Relaxed surfaces of Y2RhGaW2O12 (P21)

Miller indices refer to the conventional cell with roughly a = 5.2 Å, b = 7.4 Å, c = 10.9 Å, beta = 90.2°. A slab's termination, or an adsorbate's site, needn't be the most stable one. Unless it was free, the lattice is the bulk crystal's, which may come from another functional.

A (103) slab (6 Ga, 72 O, 6 Rh, 12 W and 12 Y atoms), relaxed in r2SCAN with the first 34 atoms held:
108
Lattice="7.34 0 0 0 19.104 0 0 0 24.145" pbc="T T F"
O 0.756 2.525 6.407
O 6.565 10.664 6.421
O 1.941 17.25 6.934
O 3.805 5.334 6.965
O 7.025 5.4 6.954
O 5.299 7.586 7.212
O 4.128 18.764 7.156
O 7.121 18.972 7.169
Y 1.64 4.434 7.293
O 1.811 6.754 7.442
O 0.226 15.003 7.425
O 3.48 15.153 7.352
Rh 0.045 16.98 7.459
O 5.561 2.121 7.583
W 0.127 1.497 7.748
Ga 7.207 7.11 7.654
O 1.68 11.185 7.718
Y 1.811 13.551 7.718
W 3.576 17.082 7.652
W 3.684 7.034 7.836
O 5.457 16.59 7.757
W 7.151 10.602 8.028
Ga 3.907 1.296 8.072
O 1.964 1.032 8.226
Y 5.518 4.316 8.199
Y 5.541 14.418 8.234
O 0.329 8.822 8.357
Rh 3.574 10.704 8.36
O 6.948 12.575 8.367
O 3.17 8.726 8.489
O 3.928 12.708 8.464
O 3.391 3.288 8.789
O 0.324 3.432 8.765
O 5.461 10.295 8.884
O 4.086 6.216 9.376
O 6.779 6.335 9.414
O 0.515 17.292 9.354
O 3.208 17.321 9.391
O 7.111 1.088 9.709
O 4.042 1.008 9.923
O 1.839 13.283 9.882
O 0.27 10.81 10.237
O 4.137 14.72 10.175
O 6.843 14.773 10.248
Y 1.883 0.042 10.29
O 5.479 3.4 10.346
O 3.312 10.973 10.274
Rh 7.307 12.795 10.335
Ga 0.07 2.871 10.547
Y 1.825 9.179 10.469
W 3.619 12.99 10.505
W 3.656 2.949 10.69
O 1.718 6.891 10.795
O 5.565 17.054 10.763
O 1.894 2.261 10.883
O 5.388 12.425 10.853
W 7.325 16.366 10.955
W 7.289 6.326 11.141
Ga 3.74 16.445 11.099
Y 5.494 10.137 11.179
Rh 3.637 6.519 11.311
O 1.809 15.915 11.301
Y 5.553 0.17 11.355
O 3.173 4.541 11.4
O 6.981 8.343 11.372
O 3.939 8.505 11.409
O 0.466 4.596 11.47
O 0.372 18.307 11.722
O 5.509 6.032 11.764
O 3.441 18.228 11.936
O 3.109 12.981 12.231
O 4.186 2.021 12.292
O 6.879 1.992 12.256
O 0.416 13.097 12.27
O 1.79 9.019 12.762
O 3.995 15.883 12.88
O 7.061 16.027 12.858
O 0.258 6.605 13.183
O 6.841 10.587 13.156
O 3.278 6.739 13.279
Rh 7.244 8.609 13.286
O 3.999 10.492 13.289
Y 1.871 4.896 13.411
Y 1.847 14.999 13.447
O 5.634 18.285 13.419
W 3.48 8.713 13.618
Ga 0.24 18.018 13.573
W 0.014 12.28 13.81
O 1.788 2.723 13.888
Y 5.48 5.763 13.928
O 5.349 8.128 13.928
W 3.8 17.818 13.897
W 7.247 2.232 13.995
Ga 3.537 12.206 13.991
O 1.892 17.193 14.063
Rh 3.715 2.333 14.186
O 3.896 4.311 14.221
O 5.481 12.56 14.2
O 7.15 4.159 14.295
O 1.631 11.729 14.432
Y 5.312 14.881 14.351
O 3.451 0.341 14.477
O 0.458 0.549 14.491
O 5.611 2.062 14.71
O 3.355 13.915 14.692
O 0.135 13.98 14.681
O 2.893 8.652 15.225
O 4.427 16.791 15.238
